Relaxed surfaces of SiAl4C4 (Pnma)

Miller indices refer to the conventional cell with roughly a = 21.7 Å, b = 3.3 Å, c = 5.7 Å. A slab's termination, or an adsorbate's site, needn't be the most stable one. Unless it was free, the lattice is the bulk crystal's, which may come from another functional.

A (100) slab (16 Al, 16 C and 4 Si atoms), relaxed in r2SCAN+rVV10 with the first 20 atoms held:
36
Lattice="3.26 0 0 0 5.6845 0 0 0 33.7263" pbc="T T F"
Al 0.815 3.291 11.485
Al 2.445 0.504 11.555
C 0.815 1.43 12.546
C 2.445 4.255 12.488
Al 2.445 2.393 13.549
Al 0.815 5.18 13.479
C 0.815 5.138 15.409
C 2.445 2.444 15.485
Al 0.815 1.397 15.902
Si 2.445 4.271 15.951
Al 2.445 2.378 17.775
C 2.445 4.275 17.85
C 0.815 1.432 17.999
Al 0.815 5.221 18.074
Si 0.815 1.428 19.898
Al 2.445 4.24 19.947
C 2.445 2.295 20.44
C 0.815 5.286 20.364
Al 0.815 5.235 22.3
Al 2.445 2.338 22.37
Al 2.445 0.475 6.821
Al 0.815 3.307 6.829
C 2.445 4.274 6.951
C 0.815 1.417 7.104
Si 0.815 1.434 9.003
Al 2.445 4.282 8.979
C 2.445 0.551 9.608
C 0.815 3.232 9.575
C 2.445 4.269 23.342
C 0.815 1.416 23.414
Al 2.445 0.435 24.326
Al 0.815 3.347 24.322
C 2.445 0.372 26.319
C 0.815 3.352 26.336
Al 0.815 1.382 26.533
Si 2.445 4.243 26.655

A (001) slab (32 Al, 32 C and 8 Si atoms), relaxed in r2SCAN+rVV10:
72
Lattice="3.26 0 0 0 21.6307 0 0 0 24.4918" pbc="T T F"
Al 2.445 16.688 7.018
C 2.445 18.648 7.141
C 2.445 13.599 7.188
Al 2.445 11.742 7.312
Al 2.445 20.504 7.318
C 0.815 5.418 7.841
Si 0.815 14.197 7.844
C 0.815 16.126 7.827
Al 0.815 7.402 8.043
Si 0.815 3.666 8.118
C 0.815 10.766 8.14
Al 0.815 18.323 8.147
C 0.815 21.52 8.115
C 2.445 2.925 8.679
Al 2.445 0.933 8.842
Al 2.445 5.628 8.868
C 2.445 7.847 8.931
Al 2.445 9.825 8.986
C 0.815 13.835 9.845
Al 0.815 15.955 9.795
Al 0.815 11.899 9.87
Al 0.815 20.681 9.988
C 0.815 18.754 10.111
Al 2.445 3.409 10.758
C 2.445 5.489 10.778
Si 2.445 7.377 10.828
C 2.445 16.291 10.797
C 2.445 0.08 10.865
C 2.445 10.853 10.854
Al 2.445 14.195 10.874
Si 2.445 18.172 10.881
C 0.815 7.934 11.631
C 0.815 2.993 11.738
Al 0.815 9.889 11.736
Al 0.815 1.035 11.801
Al 0.815 5.272 11.783
Al 2.445 16.358 12.709
Al 2.445 20.596 12.691
Al 2.445 11.741 12.756
C 2.445 18.638 12.754
C 2.445 13.697 12.861
Si 0.815 3.459 13.611
Al 0.815 7.436 13.618
C 0.815 10.778 13.637
C 0.815 21.55 13.627
C 0.815 5.34 13.695
Si 0.815 14.254 13.664
C 0.815 16.142 13.713
Al 0.815 18.222 13.734
C 2.445 2.877 14.381
Al 2.445 0.95 14.504
C 2.445 7.796 14.647
Al 2.445 9.732 14.621
Al 2.445 5.676 14.697
Al 0.815 11.806 15.506
C 0.815 13.784 15.56
Al 0.815 16.003 15.624
Al 0.815 20.697 15.65
C 0.815 18.706 15.813
Al 2.445 3.307 16.345
C 2.445 0.111 16.377
C 2.445 10.865 16.352
Al 2.445 14.228 16.449
Si 2.445 17.965 16.374
Si 2.445 7.434 16.648
C 2.445 5.505 16.664
C 2.445 16.212 16.651
Al 0.815 1.127 17.173
Al 0.815 9.889 17.18
C 0.815 8.032 17.304
C 0.815 2.982 17.351
Al 0.815 4.943 17.474

A (011) slab (64 Al, 64 C and 16 Si atoms), relaxed in r2SCAN+rVV10:
144
Lattice="6.553 0 0 0 21.6307 0 0 0 24.362" pbc="T T F"
C 0.922 13.948 7.105
Al 4.125 16.186 7.111
Al 0.849 16.26 7.111
C 4.198 18.499 7.105
C 4.055 13.941 7.19
C 0.778 18.505 7.19
Al 0.879 12.065 7.26
Al 4.11 12.057 7.281
Al 0.833 20.389 7.281
Al 4.156 20.381 7.26
C 2.481 5.315 7.667
C 5.757 5.5 7.667
Al 5.777 3.521 7.846
Al 2.501 7.294 7.846
Si 2.479 3.543 8.012
Si 5.756 7.272 8.012
C 2.497 10.985 8.052
C 5.773 11.042 8.051
Si 2.46 14.314 8.063
Al 5.791 14.266 8.051
C 2.486 16.174 8.078
C 5.762 16.273 8.078
Si 5.736 18.132 8.063
Al 2.515 18.18 8.051
C 2.497 21.405 8.051
C 5.773 21.461 8.052
C 4.082 2.871 8.541
C 0.805 7.944 8.541
C 0.894 2.88 8.691
Al 0.846 5.435 8.662
Al 4.123 5.381 8.662
C 4.171 7.936 8.691
Al 0.877 0.853 8.79
Al 4.116 0.867 8.752
Al 0.839 9.948 8.752
Al 4.154 9.963 8.79
Al 2.479 11.852 9.903
Al 5.794 11.908 9.916
Al 2.517 20.538 9.916
Al 5.756 20.594 9.903
C 2.414 13.778 9.996
Al 5.778 16.091 9.976
Al 2.502 16.355 9.976
C 5.691 18.668 9.996
C 5.85 13.832 10.058
C 2.573 18.614 10.058
Si 0.839 3.425 10.64
Al 4.165 3.372 10.59
C 0.851 5.337 10.555
C 4.127 5.479 10.555
Al 0.888 7.444 10.59
Si 4.115 7.39 10.64
C 4.133 0.022 10.791
C 0.857 10.794 10.791
C 4.148 10.848 10.793
C 0.872 21.598 10.793
Al 4.118 14.225 10.911
Si 0.869 14.279 10.943
Al 0.842 18.221 10.911
Si 4.145 18.167 10.943
C 0.868 16.166 10.954
C 4.145 16.281 10.954
C 5.837 2.894 11.543
C 2.442 2.96 11.459
Al 2.497 5.253 11.535
Al 5.773 5.563 11.535
C 2.56 7.921 11.543
C 5.719 7.856 11.459
Al 5.803 0.942 11.684
Al 2.485 0.997 11.653
Al 5.761 9.819 11.653
Al 2.526 9.873 11.684
Al 0.849 11.758 12.678
Al 4.167 11.812 12.709
Al 0.89 20.634 12.709
Al 4.125 20.688 12.678
C 0.815 13.709 12.819
Al 4.155 16.068 12.827
Al 0.878 16.378 12.827
C 4.091 18.737 12.819
C 4.209 13.775 12.903
C 0.933 18.671 12.903
Si 5.783 3.464 13.419
C 5.783 5.35 13.408
C 2.507 5.465 13.408
Si 2.506 7.351 13.419
Al 2.533 3.41 13.451
Al 5.81 7.406 13.451
C 2.503 0.033 13.569
C 2.518 10.837 13.571
C 5.78 10.782 13.569
C 5.795 21.609 13.571
Si 5.813 14.24 13.722
Si 2.536 18.206 13.722
Al 2.486 14.187 13.772
C 5.801 16.152 13.807
C 2.524 16.294 13.807
Al 5.763 18.259 13.772
C 0.802 3.016 14.304
C 4.078 7.799 14.304
Al 0.858 1.092 14.446
C 4.237 2.962 14.366
Al 0.873 5.275 14.386
Al 4.149 5.54 14.386
C 0.96 7.853 14.366
Al 4.134 9.723 14.446
Al 4.172 1.037 14.459
Al 0.896 9.779 14.459
Al 2.536 11.682 15.61
Al 5.774 11.668 15.572
Al 2.498 20.778 15.572
Al 5.812 20.764 15.61
C 5.757 13.695 15.671
Al 2.528 16.196 15.7
Al 5.805 16.25 15.7
C 2.481 18.751 15.671
C 2.57 13.687 15.821
C 5.846 18.76 15.821
C 0.878 0.226 16.311
C 4.155 0.169 16.31
Al 0.86 3.451 16.311
Si 4.192 3.499 16.299
C 4.166 5.358 16.284
C 0.889 5.457 16.284
Si 0.915 7.316 16.299
Al 4.136 7.365 16.311
C 0.878 10.646 16.31
C 4.155 10.589 16.311
Si 4.172 14.359 16.35
Si 0.896 18.087 16.35
Al 0.874 14.337 16.516
Al 4.151 18.11 16.516
C 4.171 16.13 16.695
C 0.894 16.316 16.695
Al 2.541 1.242 17.081
Al 5.772 1.249 17.102
Al 2.496 9.566 17.102
Al 5.818 9.574 17.081
C 2.597 3.126 17.172
C 5.873 7.69 17.172
C 5.73 3.132 17.257
Al 2.526 5.371 17.251
Al 5.803 5.445 17.251
C 2.453 7.683 17.257

A (101) slab (32 Al, 32 C and 8 Si atoms), relaxed in r2SCAN+rVV10:
72
Lattice="3.26 0 0 0 22.3652 0 0 0 26.8434" pbc="T T F"
Al 2.445 16.526 7.049
C 0.815 17.131 7.719
C 2.445 14.672 7.806
Al 2.445 12.915 8.484
Si 0.815 15.377 8.567
Al 0.815 22.359 8.849
Al 0.815 18.396 9.198
C 0.815 20.505 9.153
Al 2.445 5.289 9.344
C 2.445 1.141 9.391
C 0.815 12.191 9.504
C 0.815 4.29 9.575
Al 0.815 2.35 9.838
Si 2.445 20.249 10.09
Al 0.815 8.89 10.421
C 0.815 15.485 10.403
C 2.445 18.366 10.38
C 0.815 6.909 10.578
Al 2.445 11.475 10.591
Al 0.815 13.668 10.985
Al 2.445 16.387 10.998
C 2.445 9.575 11.101
Si 0.815 5.121 11.279
Al 2.445 0.636 11.374
Al 2.445 7.283 11.66
C 2.445 21.107 11.79
C 0.815 1.847 12.069
C 2.445 12.907 12.138
C 2.445 4.875 12.207
Al 2.445 18.827 12.266
Al 2.445 2.964 12.72
Al 0.815 20.904 12.822
Si 2.445 9.607 13.063
C 2.445 16.379 13.124
Al 0.815 12.247 13.302
C 0.815 18.92 13.332
C 2.445 7.78 13.511
Al 2.445 14.452 13.542
C 0.815 10.32 13.719
Si 0.815 17.093 13.781
Al 2.445 5.796 14.021
Al 0.815 1.37 14.123
Al 0.815 7.872 14.577
C 0.815 21.824 14.636
C 0.815 13.793 14.706
C 2.445 2.487 14.774
C 0.815 5.592 15.053
Al 0.815 19.417 15.183
Al 0.815 3.699 15.469
Si 2.445 21.579 15.565
C 0.815 17.125 15.743
Al 0.815 10.313 15.845
Al 2.445 13.032 15.858
Al 0.815 15.224 16.252
C 2.445 19.79 16.265
C 2.445 11.215 16.44
Al 2.445 17.81 16.423
C 0.815 8.333 16.463
Si 0.815 6.451 16.754
Al 2.445 1.984 17.005
C 2.445 0.044 17.269
C 2.445 14.508 17.339
C 0.815 3.194 17.453
Al 0.815 21.41 17.499
Al 2.445 8.304 17.645
C 2.445 6.194 17.69
Al 2.445 4.341 17.995
Si 2.445 11.322 18.276
Al 0.815 13.785 18.359
C 0.815 12.028 19.038
C 2.445 9.568 19.124
Al 0.815 10.174 19.794

A (102) slab (64 Al, 64 C and 16 Si atoms), relaxed in r2SCAN+rVV10:
144
Lattice="3.26 0 0 0 43.6333 0 0 0 28.5384" pbc="T T F"
Al 2.445 37.712 6.844
C 2.445 35.768 7.338
C 0.815 38.216 7.592
Al 2.445 33.933 7.757
Si 0.815 36.365 8.189
C 0.815 33.069 8.672
C 0.815 27.661 9.137
Al 0.815 29.651 9.052
Al 0.815 39.249 9.243
Al 0.815 43.226 9.443
C 0.815 41.347 9.49
C 2.445 19.231 9.649
Al 2.445 21.095 9.56
Al 2.445 32.213 9.643
Si 0.815 25.964 9.662
Al 2.445 17.27 9.808
C 2.445 30.242 9.854
C 0.815 36.219 10.019
C 2.445 0.65 10.141
Al 2.445 28.008 10.122
C 0.815 22.22 10.199
C 2.445 25.311 10.32
Al 0.815 34.345 10.337
C 2.445 14.235 10.41
C 2.445 39.056 10.409
Si 2.445 40.962 10.379
Al 2.445 4.77 10.664
C 0.815 16.828 10.688
Al 0.815 19.053 10.691
Al 0.815 1.789 10.753
C 0.815 3.75 10.757
Al 2.445 12.416 10.818
Al 2.445 23.358 10.769
Al 2.445 37.008 10.755
Si 0.815 14.915 10.974
C 2.445 33.429 11.373
C 0.815 11.565 11.769
Si 2.445 30.036 11.807
C 2.445 28.158 12.027
Al 2.445 43.505 12.033
C 0.815 6.214 12.109
Al 0.815 8.208 12.216
Al 0.815 21.659 12.174
C 2.445 41.568 12.187
Al 2.445 26.099 12.315
Al 2.445 39.273 12.339
Al 0.815 32.639 12.406
C 0.815 30.683 12.531
Si 0.815 4.346 12.558
C 0.815 19.767 12.572
Al 2.445 10.739 12.738
Al 0.815 16.939 12.656
C 0.815 0.977 12.886
C 2.445 22.808 12.891
C 2.445 36.669 12.862
C 2.445 8.779 12.994
C 0.815 14.837 13.018
Al 0.815 28.112 13.055
Al 2.445 34.703 13.055
Al 2.445 6.459 13.227
Al 0.815 41.23 13.186
Al 0.815 12.912 13.331
C 0.815 25.82 13.338
C 2.445 3.961 13.438
Si 2.445 19.299 13.416
C 0.815 39.182 13.403
C 2.445 17.423 13.598
Si 0.815 37.307 13.598
Al 2.445 1.997 13.682
Al 0.815 23.889 13.68
Al 2.445 15.355 13.969
C 0.815 33.847 14.091
C 2.445 12.008 14.448
Al 0.815 30.5 14.569
Al 0.815 0.224 14.856
Si 2.445 8.548 14.941
Al 2.445 21.966 14.859
C 0.815 28.432 14.941
C 2.445 6.673 15.135
Si 0.815 26.556 15.122
C 0.815 41.894 15.1
C 2.445 20.035 15.2
Al 2.445 32.943 15.208
Al 0.815 39.396 15.312
Al 2.445 4.625 15.352
Al 0.815 11.152 15.484
Al 2.445 17.743 15.483
C 2.445 31.019 15.521
C 0.815 37.076 15.544
C 0.815 23.047 15.648
C 2.445 1.245 15.652
C 0.815 9.187 15.677
Al 0.815 35.116 15.801
Al 2.445 28.916 15.883
C 2.445 15.172 16.007
C 2.445 26.088 15.967
Si 2.445 41.509 15.981
Al 2.445 13.216 16.132
Al 0.815 6.582 16.2
Al 0.815 19.756 16.223
Al 2.445 37.647 16.322
C 0.815 4.287 16.351
Al 2.445 24.197 16.365
C 2.445 39.641 16.429
Al 0.815 2.35 16.505
C 0.815 17.697 16.511
Si 0.815 15.819 16.731
C 2.445 34.29 16.769
C 0.815 12.426 17.166
Si 2.445 30.94 17.564
Al 0.815 33.439 17.72
Al 2.445 0.432 17.785
Al 0.815 8.847 17.784
Al 0.815 22.497 17.77
Al 2.445 26.802 17.847
C 2.445 42.105 17.782
C 2.445 29.027 17.85
Al 0.815 41.085 17.875
C 0.815 6.799 18.129
C 0.815 31.62 18.128
Si 0.815 4.893 18.16
Al 2.445 11.51 18.201
C 0.815 20.544 18.219
C 2.445 23.635 18.339
C 0.815 1.571 18.398
Al 0.815 17.847 18.417
C 2.445 9.636 18.519
C 0.815 15.613 18.685
Al 0.815 28.585 18.731
Al 0.815 13.642 18.896
Si 2.445 19.891 18.877
C 0.815 26.624 18.889
C 2.445 4.508 19.048
Al 0.815 24.76 18.978
Al 2.445 2.629 19.095
Al 2.445 6.606 19.295
C 2.445 18.194 19.402
Al 2.445 16.204 19.487
C 2.445 12.786 19.866
Si 2.445 9.49 20.35
Al 0.815 11.922 20.782
C 2.445 7.639 20.946
C 0.815 10.087 21.2
Al 0.815 8.143 21.695
